Relaxed point defects in Cu2InGaSe4 (I-4)

Each is one defect in a periodic cell, named by the atoms that it adds and removes. Nearby atoms may have rearranged, and its site needn't be the most stable one. Unless it was free, the lattice is the bulk crystal's, which may come from another functional.

In in place of one Se atom (Cu12Ga6In7Se23, charge -3), relaxed in r2SCAN:
48
Lattice="2.8511 -8.5534 -5.7014 2.8511 8.5534 -5.7014 8.5534 -2.8511 5.7014" pbc="T T T"
Cu 5.789 -2.79 -8.545
Cu 5.327 3.007 -8.349
Se 4.245 -4.145 -7.291
Se 7.305 -1.596 -7.116
Se 4.076 1.473 -6.997
Cu 2.936 -2.876 -5.737
In 5.798 -0.06 -5.724
In 5.537 -5.925 -5.626
Cu 8.631 -2.919 -5.645
Cu 2.818 2.993 -5.607
Se 7.258 -4.261 -4.25
Se 12.967 -4.18 -4.236
Se 4.236 -1.522 -4.215
Se 9.948 -1.529 -4.186
Se 7.288 1.506 -4.24
Se 4.266 4.267 -4.22
In 3.644 -7.173 -4.092
Ga 5.58 -8.44 -2.977
Ga 5.743 -2.959 -2.914
Cu 2.915 0.037 -2.873
Ga 5.757 2.861 -2.887
Cu 8.523 -5.722 -2.801
Ga 11.439 -2.866 -2.833
Cu 8.608 0.003 -2.846
Cu 8.552 5.711 -2.834
Se 10.076 -10.062 -1.562
Se 4.336 -4.475 -1.583
Se 7.049 -1.365 -1.551
Se 4.439 1.376 -1.562
Se 7.084 -7.102 -1.454
Se 10.078 -4.393 -1.489
Se 1.394 -1.29 -1.518
Se 10.092 1.391 -1.518
Se 7.111 4.344 -1.492
Cu 11.284 5.568 -0.195
Cu 5.747 -5.724 -0.056
Cu 5.675 -0.056 -0.062
In 8.641 -8.543 0.025
In 3.02 -2.796 -0.029
In 8.572 -2.829 -0.036
In 8.537 2.787 0.08
Se 6.97 -4.278 1.408
Se 10.036 -6.902 1.5
Se 10.049 -1.314 1.492
Se 6.954 1.285 1.51
Se 4.42 -1.312 1.551
Ga 8.526 -5.564 2.798
Ga 8.552 0.057 2.854

In in place of one Se atom (Cu12Ga6In7Se23, charge +2, atomic moments summing to 0.8 μB), relaxed in r2SCAN:
48
Lattice="2.8511 -8.5534 -5.7014 2.8511 8.5534 -5.7014 8.5534 -2.8511 5.7014" pbc="T T T"
Cu 5.787 -2.854 -8.546
Ga 8.51 -0.155 -8.388
Cu 5.42 3.094 -8.304
Se 4.175 -4.099 -7.282
Se 4.236 1.434 -7.145
Se 7.234 -1.698 -7.022
In 5.544 -5.698 -5.753
Cu 2.867 -2.84 -5.732
Cu 2.88 2.838 -5.694
Cu 8.577 2.798 -5.702
Cu 8.607 -3.03 -5.583
In 5.762 -0.082 -5.599
In 11.363 -0.014 -5.644
In 5.718 5.696 -5.646
Se 7.156 -4.288 -4.178
Se 12.973 -4.2 -4.167
Se 9.88 -1.552 -4.165
Se 4.154 -1.528 -4.173
Se 7.244 1.502 -4.175
Se 4.21 4.165 -4.199
In 3.838 -7.303 -4.066
Cu 8.565 5.688 -2.851
Cu 8.535 -5.732 -2.833
Ga 5.701 -2.868 -2.849
Ga 11.389 -2.883 -2.819
Cu 2.879 0.029 -2.835
Cu 8.553 -0.022 -2.828
Ga 5.705 2.816 -2.814
Ga 11.389 2.881 -2.83
Se 10.025 -9.979 -1.542
Se 7.045 -7.089 -1.479
Se 4.364 -4.396 -1.463
Se 10.033 -4.382 -1.488
Se 1.378 -1.319 -1.478
Se 7.022 -1.332 -1.487
Se 10.1 1.302 -1.5
Se 7.085 4.348 -1.483
Se 4.336 1.344 -1.448
Cu 11.09 5.512 -0.248
In 8.543 -2.83 -0.002
Cu 5.679 -0.018 0.004
In 8.576 2.798 -0.015
Se 10.067 -7.001 1.459
Se 7.032 -4.357 1.484
Se 10.095 -1.353 1.484
Se 4.372 -1.335 1.532
Se 7.026 1.35 1.473
Ga 8.59 0.048 2.791

In in place of one Se atom (Cu12Ga6In7Se23, charge -2, atomic moments summing to 0.6 μB), relaxed in r2SCAN:
48
Lattice="2.8511 -8.5534 -5.7014 2.8511 8.5534 -5.7014 8.5534 -2.8511 5.7014" pbc="T T T"
Cu 5.791 -2.798 -8.547
Cu 5.356 3.048 -8.302
Se 4.248 -4.141 -7.286
Se 7.305 -1.604 -7.114
Se 4.113 1.46 -7.025
Cu 2.938 -2.869 -5.738
In 5.802 -0.072 -5.707
In 5.553 -5.898 -5.62
Cu 8.633 -2.931 -5.647
Cu 2.825 2.949 -5.631
Se 7.262 -4.254 -4.233
Se 12.933 -4.219 -4.241
Se 4.231 -1.522 -4.207
Se 9.952 -1.527 -4.196
Se 7.288 1.507 -4.243
Se 4.252 4.243 -4.225
In 3.631 -7.195 -4.119
Ga 5.579 -8.416 -2.916
Ga 5.758 -2.93 -2.912
Cu 2.919 0.035 -2.864
Cu 8.597 -0.006 -2.856
Ga 5.752 2.843 -2.885
Cu 8.546 -5.72 -2.812
Ga 11.435 -2.871 -2.841
Se 10.019 -10.038 -1.608
Se 4.37 -4.425 -1.527
Se 10.089 -4.389 -1.491
Se 7.058 -1.356 -1.537
Se 1.385 -1.281 -1.499
Se 4.428 1.376 -1.547
Se 10.088 1.373 -1.517
Se 7.104 4.349 -1.512
Se 7.125 -7.093 -1.437
Cu 11.186 5.568 -0.227
Cu 5.688 -0.043 -0.056
In 8.65 -8.55 0.044
Cu 5.775 -5.716 -0.033
In 2.948 -2.819 -0.023
In 8.587 -2.83 -0.036
In 8.525 2.796 0.032
Se 7.019 -4.293 1.445
Se 10.06 -6.91 1.514
Se 4.362 -1.31 1.488
Se 10.065 -1.323 1.495
Se 6.981 1.304 1.484
Ga 8.541 -5.59 2.836
Cu 5.655 -2.831 2.801
Ga 8.569 0.065 2.844

In in place of one Cu atom (Cu11Ga6In7Se24, charge +2), relaxed in r2SCAN:
48
Lattice="2.8511 -8.5534 -5.7014 2.8511 8.5534 -5.7014 8.5534 -2.8511 5.7014" pbc="T T T"
Cu 5.687 -2.861 -8.557
Ga 8.614 -0.056 -8.499
In 5.701 2.847 -8.549
Se 4.177 -4.174 -7.214
Se 7.205 -1.548 -7.209
Se 4.089 1.404 -7.081
In 5.783 -5.621 -5.804
In 11.341 -0.09 -5.78
Cu 8.554 -2.865 -5.703
Cu 2.89 -2.813 -5.733
Cu 8.598 2.807 -5.655
In 5.781 -0.065 -5.636
In 5.621 5.767 -5.612
Se 4.295 -7.299 -4.338
Se 7.244 -4.204 -4.201
Se 12.926 -4.212 -4.228
Se 4.172 -1.505 -4.198
Se 9.857 -1.51 -4.203
Se 7.236 1.51 -4.193
Se 4.174 4.179 -4.185
Ga 11.35 -2.931 -2.927
Ga 5.768 -2.791 -2.908
Cu 8.566 -5.721 -2.849
Cu 2.855 0.016 -2.846
Cu 8.545 -0.002 -2.832
Ga 5.716 2.849 -2.84
Ga 11.322 2.901 -2.789
Cu 8.541 5.691 -2.845
Se 10.064 -10.082 -1.529
Se 7.047 -7.022 -1.499
Se 10.042 -4.378 -1.495
Se 1.351 -1.322 -1.511
Se 7.047 -1.318 -1.479
Se 4.374 1.318 -1.506
Se 10.048 1.322 -1.49
Se 7.046 4.371 -1.494
Se 4.454 -4.257 -1.373
In 8.56 -2.837 -0.003
Cu 5.706 0.011 0.007
Cu 11.362 0.045 0.043
In 8.531 2.842 -0.008
Cu 11.356 5.669 -0.044
Se 9.955 -6.952 1.377
Se 7.03 -4.338 1.489
Se 4.394 -1.338 1.493
Se 10.075 -1.35 1.496
Se 7.031 1.342 1.491
Ga 8.554 0.002 2.823

One Cu vacancy (Cu23Ga12In12Se48, charge -1), relaxed in r2SCAN:
95
Lattice="-8.5534 -8.5534 -5.7014 8.5534 -8.5534 -5.7014 5.7023 -5.7023 11.4027" pbc="T T T"
Cu 0.04 -17.075 -11.357
Se 1.309 -15.737 -9.836
Se -1.478 -15.571 -7.259
Se 1.477 -12.943 -7.26
Se -4.182 -12.917 -7.196
In 0.036 -11.435 -5.751
Cu 2.812 -14.218 -5.743
In -5.69 -11.406 -5.709
In 5.7 -11.395 -5.688
Cu -2.854 -8.557 -5.698
Cu 2.853 -8.557 -5.7
Se 4.185 -18.618 -4.202
Se 1.509 -15.604 -4.231
Se -1.513 -12.914 -4.232
Se 4.173 -12.923 -4.22
Se -4.175 -9.91 -4.206
Se 1.506 -9.902 -4.22
Se 7.212 -9.887 -4.2
Se -1.522 -7.207 -4.208
Se 4.188 -7.214 -4.212
Cu 2.842 -17.102 -2.859
Ga -0.005 -14.262 -2.874
Ga 5.688 -14.257 -2.85
Cu -2.844 -11.422 -2.856
Cu 2.84 -11.415 -2.863
Ga -5.724 -8.556 -2.889
Ga -0.005 -8.563 -2.858
Cu 8.554 -11.4 -2.85
Ga 5.706 -8.533 -2.809
Cu -2.863 -5.702 -2.849
Cu 2.863 -5.705 -2.846
Se 4.36 -21.464 -1.463
Se 1.35 -18.442 -1.486
Se 4.354 -15.779 -1.488
Se 1.334 -12.746 -1.498
Se 7.045 -12.741 -1.494
Se -1.344 -10.08 -1.491
Se 4.344 -10.089 -1.496
Se 10.066 -10.073 -1.485
Se -4.372 -7.045 -1.498
Se 1.34 -7.043 -1.496
Se -1.347 -4.368 -1.487
Cu 5.652 -17.132 0.043
In -2.845 -14.257 0.001
In 2.843 -14.259 0.001
In 8.547 -14.26 0.012
Cu 0.002 -11.41 0.005
Cu 5.703 -11.407 0.002
In -2.864 -8.554 -0.009
In 2.854 -8.561 -0.005
In 8.515 -8.528 -0.048
Cu -0.002 -5.712 0.003
Cu 5.739 -5.749 -0.038
In 2.877 -19.915 0.053
Se 7.04 -15.772 1.5
Se 1.315 -15.746 1.497
Se -1.343 -12.739 1.502
Se 4.361 -12.747 1.494
Se 10.073 -12.747 1.497
Se 1.329 -10.057 1.498
Se 7.045 -10.061 1.487
Se -1.341 -7.052 1.496
Se 4.37 -7.043 1.481
Se 1.332 -4.359 1.489
Se 4.384 -18.472 1.562
Ga 2.867 -17.106 2.814
Cu 5.701 -8.557 2.842
Ga 2.846 -5.71 2.844
Ga 8.549 -17.123 2.898
Cu 5.701 -14.264 2.852
Cu -0.011 -14.246 2.865
Cu 11.423 -14.24 2.864
Ga -2.853 -11.394 2.881
Ga 2.84 -11.408 2.859
Ga 8.558 -11.396 2.856
Cu -0.014 -8.561 2.868
Se -1.516 -15.582 4.224
Se 4.189 -15.591 4.214
Se 9.911 -15.576 4.21
Se 1.499 -12.914 4.224
Se 7.21 -12.922 4.208
Se -1.509 -9.886 4.242
Se 4.195 -9.886 4.208
Se 1.507 -7.221 4.213
Se 7.21 -7.224 4.204
Se 4.194 -4.192 4.207
In 5.706 -11.404 5.704
Cu 2.851 -8.556 5.708
Cu 8.556 -8.555 5.703
Cu 2.855 -2.855 5.703
In -0.035 -11.444 5.758
Se 1.509 -9.89 7.193
Se 7.22 -9.896 7.2
Se 4.186 -7.206 7.198
Ga 5.705 -8.548 8.564
